Relaxed crystal structures

YbMgO2 (R-3m), relaxed in LDA:
{"group": "R-3m", "cell": {"a": 3.135, "c": 15.587}, "sites": [["Yb", "3a", 0, 0, 0], ["Mg", "3b", 0, 0, 0.5], ["O", "6c", 0, 0, 0.2407]]}

YbBeO2 (I-42d), relaxed in r2SCAN:
{"group": "I-42d", "cell": {"a": 5.041, "c": 6.534}, "sites": [["Be", "4a", 0, 0, 0], ["Yb", "4b", 0, 0, 0.5], ["O", "8d", 0.1456, 0.25, 0.125]]}
